Relaxed surfaces of BaN39Ti30Mo6 (P-31m)

Miller indices refer to the conventional cell with roughly a = 5.2 Å, c = 34.0 Å. A slab's termination, or an adsorbate's site, needn't be the most stable one. Unless it was free, the lattice is the bulk crystal's, which may come from another functional.

A (0001) slab with Ba beyond the crystal's formula (Ba2Mo6N39Ti30), relaxed in r2SCAN:
77
Lattice="5.1367 0 0 -2.5684 4.4486 0 0 0 49.7888" pbc="T T F"
Ba 0 0 8.207
N 3.423 0 10.021
N 0.857 1.484 10.021
N -1.711 2.964 10.021
Mo 1.719 0 11.227
Mo -0.86 1.489 11.227
Mo 1.709 2.959 11.227
N 3.427 0 12.555
N 0.855 1.481 12.555
N -1.714 2.968 12.555
Ti 0 0 13.892
Ti 2.568 1.483 13.897
Ti 0 2.966 13.897
N 1.712 0 15.044
N -0.856 1.483 15.044
N 1.712 2.966 15.044
Ti 3.425 0 16.267
Ti 0.856 1.482 16.267
Ti -1.713 2.966 16.267
N 0 0 17.523
N 2.568 1.483 17.522
N 0 2.966 17.522
Ti 1.712 0 18.763
Ti -0.856 1.483 18.763
Ti 1.712 2.966 18.763
N 3.424 0 19.975
N 0.856 1.483 19.975
N -1.712 2.966 19.975
Ti 0 0 21.196
Ti 2.568 1.483 21.197
Ti 0 2.966 21.197
N 1.712 0 22.437
N -0.856 1.483 22.437
N 1.712 2.966 22.437
Ti 3.425 0 23.675
Ti 0.856 1.483 23.675
Ti -1.712 2.966 23.675
N 0 0 24.894
N 2.568 1.483 24.894
N 0 2.966 24.894
Ti 1.712 0 26.114
Ti -0.856 1.483 26.114
Ti 1.712 2.966 26.114
N 3.425 0 27.352
N 0.856 1.483 27.352
N -1.712 2.966 27.352
Ti 0 0 28.593
Ti 2.568 1.483 28.592
Ti 0 2.966 28.592
N 1.712 0 29.814
N -0.856 1.483 29.814
N 1.712 2.966 29.814
Ti 3.424 0 31.025
Ti 0.856 1.483 31.025
Ti -1.712 2.966 31.025
N 0 0 32.266
N 2.568 1.483 32.267
N 0 2.966 32.267
Ti 1.712 0 33.522
Ti -0.856 1.482 33.522
Ti 1.713 2.966 33.522
N 3.425 0 34.745
N 0.856 1.483 34.745
N -1.712 2.966 34.745
Ti 0 0 35.897
Ti 2.568 1.483 35.892
Ti 0 2.966 35.892
N 1.71 0 37.234
N -0.855 1.481 37.234
N 1.714 2.968 37.234
Mo 3.417 0 38.562
Mo 0.86 1.489 38.562
Mo -1.709 2.959 38.562
N 1.714 0 39.767
N -0.857 1.484 39.767
N 1.711 2.964 39.767
Ba 0 0 41.582
